Relaxed structures: In0.9375Al0.0625As0.875Sb0.125/In0.6875Al0.3125As0.375Sb0.625 on GaSb(001)

Each layer is strained to the substrate's lattice, and an alloy is one quasirandom cell.

A superlattice of the two layers (Al7As31In41Sb17), relaxed in r2SCAN:
96
Lattice="8.6394 0 0 0 8.6394 0 0 0 37.4474" pbc="T T T"
In 4.309 0.054 0.798
In 4.323 4.233 0.755
In 8.636 4.311 0.811
In 0.009 0.003 0.863
As 2.176 0.006 2.342
As 6.462 0.01 2.299
As 2.184 4.306 2.324
As 6.455 4.305 2.327
In 6.468 2.128 3.831
In 6.435 6.509 3.816
In 2.172 2.151 3.863
In 2.2 6.482 3.85
As 8.624 2.144 5.33
As 8.621 6.496 5.293
As 4.336 2.038 5.379
As 4.335 6.591 5.422
Al 4.328 0.021 6.836
In 4.395 4.291 6.759
In 8.543 4.33 6.781
In 8.638 8.63 6.857
As 2.279 0.033 8.264
As 6.366 0.021 8.266
Sb 2.162 4.307 8.37
As 6.457 4.297 8.36
In 6.381 6.501 9.793
In 6.46 2.135 9.885
In 2.277 6.608 9.886
In 2.175 2.053 9.975
As 8.615 2.138 11.445
Sb 8.624 6.498 11.435
As 4.342 2.149 11.467
As 4.354 6.487 11.463
In 4.32 4.318 12.981
In 4.349 8.636 12.975
In 8.612 0.085 13.066
In 0.004 4.233 13.063
As 2.187 0.013 14.482
As 6.453 0.014 14.538
As 2.195 4.309 14.561
As 6.449 4.311 14.56
In 2.221 2.119 16.049
In 2.177 6.524 16.034
In 6.42 2.137 16.065
In 6.463 6.508 16.053
As 0.003 2.11 17.472
As 0.005 6.517 17.531
As 4.316 6.622 17.61
As 4.318 2.043 17.651
In 0.003 4.285 18.915
In 4.32 4.344 18.97
Al 4.324 0.006 19.092
In 8.637 0.026 19.09
As 2.266 0.042 20.507
As 6.374 0.029 20.525
Sb 2.139 4.295 20.648
Sb 6.503 4.306 20.654
In 2.151 6.624 22.129
In 6.489 6.62 22.174
In 2.22 2.031 22.255
In 6.415 2.035 22.256
As 4.316 2.115 23.83
Sb 4.297 6.487 23.847
Sb 0.025 6.612 23.918
Sb 0 2.053 23.966
In 4.289 4.197 25.43
In 4.292 0.086 25.465
In 0.031 4.354 25.573
Al 0.029 8.629 25.594
Sb 6.521 8.573 27.099
Sb 2.121 0.036 27.196
Sb 6.418 4.385 27.217
Sb 2.222 4.28 27.315
Al 2.292 6.532 28.737
Al 6.334 6.538 28.749
In 6.473 2.107 28.813
Al 2.176 2.101 28.855
Sb 8.635 6.509 30.122
As 0.099 2.093 30.194
As 4.309 6.65 30.193
As 4.229 2.012 30.259
In 4.297 4.341 31.545
In 0.024 4.216 31.688
Al 4.299 0.01 31.751
In 0.016 0.066 31.864
As 2.299 0.034 33.248
As 6.339 0.052 33.207
Sb 2.21 4.304 33.345
Sb 6.432 4.277 33.297
In 6.457 6.602 34.807
In 2.18 6.609 34.861
In 2.3 2.05 34.963
In 6.336 2.045 34.957
Sb 8.638 2.114 36.538
Sb 8.625 6.519 36.545
As 4.319 2.116 36.636
Sb 4.333 6.493 36.579
